Crystal record: Rb3TaTeSePo2 (Cm)

This crystal was derived from Rb3TaSe2Po2 (Fmm2; itself a constructed crystal) by replacing 50% of the Se by Te in an ordered pattern.

We optimised the atoms and lattice with plane-wave r2SCAN in our DFT code, keeping the symmetry. We then ran the hybrid HSE06 (our DFT code) on the result. For comparison we relaxed it with PBEsol (our DFT code).

Computing times, on virtual CPUs of a shared AMD EPYC server
Method | k-points | One run
r2SCAN (our DFT code) | 4×4×4 | 2.7 min on 1 CPU
PBEsol (our DFT code) | 4×4×4 | 1.9 min on 1 CPU
r2SCAN+D3(BJ)-ATM (our DFT code) | 4×4×4 | 86 s on 1 CPU
MVS (VASP) | 4×4×4 | not given
HISS (our DFT code) | 3×3×3 | 83 s on 4 CPUs
HSE06 (our DFT code) | 3×3×3 | 80 s on 4 CPUs
One run is the wall time to compute the 8-atom cell from scratch, at fixed geometry with those k-points, plus any analysis of its bands, orbitals and charges, which differs between methods.

Spin-orbit coupling is left out of the properties listed below, though the crystal holds Te. Spin-orbit coupling splits the 6p bands of Po by 2 eV or more, so the gaps, masses and densities of states of a method without it are rough.

The crystal is monoclinic (Cm). Its primitive cell in extended XYZ format, in Å:
8
Lattice="-0.0029 6.5473 4.486 5.9301 0 4.4817 5.933 6.5473 -0.0043" pbc="T T T"
Te 8.065 6.547 2.75
Se 4.031 6.547 2.936
Rb 11.621 6.547 4.414
Rb 2.938 3.431 3.697
Rb 8.868 9.663 8.179
Ta 5.958 6.547 4.309
Po 5.946 4.278 5.834
Po 5.946 8.817 5.834

Property | Method and value
Band gap (eV) | r2SCAN gives 1.57, HSE06 gives 1.95, PBEsol gives 1.25
Formation energy (eV/atom) | r2SCAN gives −0.951, PBEsol gives −0.696
Volume per atom (Å³) | r2SCAN gives 43.56, PBEsol gives 41.38
Mean static permittivity | r2SCAN gives 7.9

In r2SCAN the gap is direct; the valence edge is mainly Po p and Te p; the conduction edge is mainly Ta d. The machine-learned potential PET-MAD-S 1.6 has no result, as it shrinks the cell's volume by over 3%, and such a cell with this element isn't given.

At 0 K, r2SCAN finds no imaginary vibration at the zone centre, though PBEsol finds almost no stiffness against one strain.